Orthorhombic Ba8Cu3Au3Zn2 from first principles

This crystal was derived from Ba4Au3Zn (Pmm2; itself a constructed crystal) by replacing 50% of the Au by Cu in an ordered pattern.

How was it computed?
Structure relaxed by PBEsol in the program GPAW. Relaxed separately: the hybrid HSE06 (our DFT code) and the machine-learned potential PET-OMAD-S.

Computing times, on virtual CPUs of a shared AMD EPYC server
Method | k-points | One run
PBEsol (GPAW) | 5×5×5 | not given
r2SCAN (our DFT code) | 5×5×5 | 2 min on 2 CPUs
TM (VASP) | 5×5×5 | not given
HSE06 (our DFT code) | 5×5×5 | 2.2 min on 16 CPUs
PET-OMAD-S | n/a | under 1 s on 1 CPU
One run is the wall time to compute the 16-atom cell from scratch, at fixed geometry with those k-points, plus any analysis of its bands, orbitals and charges, which differs between methods.

HSE06 tends to make a metal's bands too wide and its moments too large, so a GGA is often nearer to measurement. The density of states is a broadened average over interpolated bands, and can be 20% or more from the value at the Fermi level itself.

Where are the atoms?
The crystal is orthorhombic (Fmm2). Its primitive cell in POSCAR format:
Ba8Cu3Au3Zn2
1.0
-4.5835 4.6096 0
-4.5835 -4.6096 0
4.5835 0 12.2447
Zn Ba Cu Au
2 8 3 3
Direct
0.0359 0.5507 0.0866
0.5507 0.0359 0.0866
0.0023 0.0023 0.9992
0.4969 0.4969 0.9992
0.3928 0.8928 0.2856
0.8928 0.3928 0.2856
0.0026 0.0026 0.5052
0.5017 0.5017 0.5034
0.3901 0.8881 0.7782
0.8881 0.3901 0.7782
0.3476 0.3476 0.6959
0.8483 0.8483 0.6959
0.8437 0.8437 0.1874
0.541 0.041 0.5819
0.041 0.541 0.5819
0.3503 0.3503 0.2005

What does the calculation predict?
Method | Formation energy (eV/atom) | Volume per atom (Å³) | Bulk modulus (GPa) | Density of states within 0.4 eV of E_F (states/eV per atom)
PBEsol | −0.284 | 32.34 | n/a | 0.76
HSE06 | −0.314 | 35.57 | n/a | 0.63
PET-OMAD-S | −0.255 | 31.64 | 24 | n/a

It has no band gap in PBEsol. It has none in HSE06 either.

What is known of its stability?
At 0 K, PET-OMAD-S finds no imaginary vibration in a supercell of 64 atoms. Its PBEsol energy of mixing from Ba4Au3Zn and Ba4Cu3Zn in the Pmm2 structure is −4 meV/atom.